Relaxed structures: Fm-3m Al(110) on Pm-3m FeCo(110)

1 cell of Al(110) on 1 of FeCo(110), with [1-10] along [001]; the film is strained by +0.5% and +0.5% in the plane and −0.2% along its normal. The learned potential PET-MAD placed the film on the substrate, for up to three pairs of terminations. DFT then relaxed up to 6 Å on each side of the interface, with the rest of the substrate held and the rest of the film rigid, and the same atoms of each slab alone.

The interface (Al9Co6Fe6), relaxed in r2SCAN+rVV10:
21
Lattice="2.8279 0 0 0 3.9993 0 0 0 35.84" pbc="T T F"
Co 1.414 0 6.51
Fe 0 2 6.51
Fe 0 0 8.51
Co 1.414 2 8.51
Co 1.414 0 10.51
Fe 0 2 10.51
Fe 0 0 12.509
Co 1.414 2 12.501
Co 1.414 0.001 14.52
Fe 0 2 14.478
Co 1.414 2.001 16.408
Fe 0 0.002 16.594
Al 2.827 2.003 18.348
Al 1.413 0.003 19.539
Al 2.827 2.003 21.055
Al 1.413 0.004 22.411
Al 2.826 2.004 23.883
Al 1.413 0.003 25.315
Al 2.827 2.003 26.679
Al 1.412 0.003 28.144
Al 2.826 2 29.448

The strained slab of Fm-3m Al(110) alone (Al9), relaxed in r2SCAN+rVV10:
9
Lattice="2.8279 0 0 0 3.9993 0 0 0 25.6" pbc="T T F"
Al 2.824 2.01 7.116
Al 1.409 0.01 8.447
Al 2.823 2.01 9.935
Al 1.409 0.01 11.283
Al 2.823 2.01 12.794
Al 1.409 0.009 14.226
Al 2.823 2.009 15.59
Al 1.408 0.009 17.055
Al 2.822 2.007 18.359
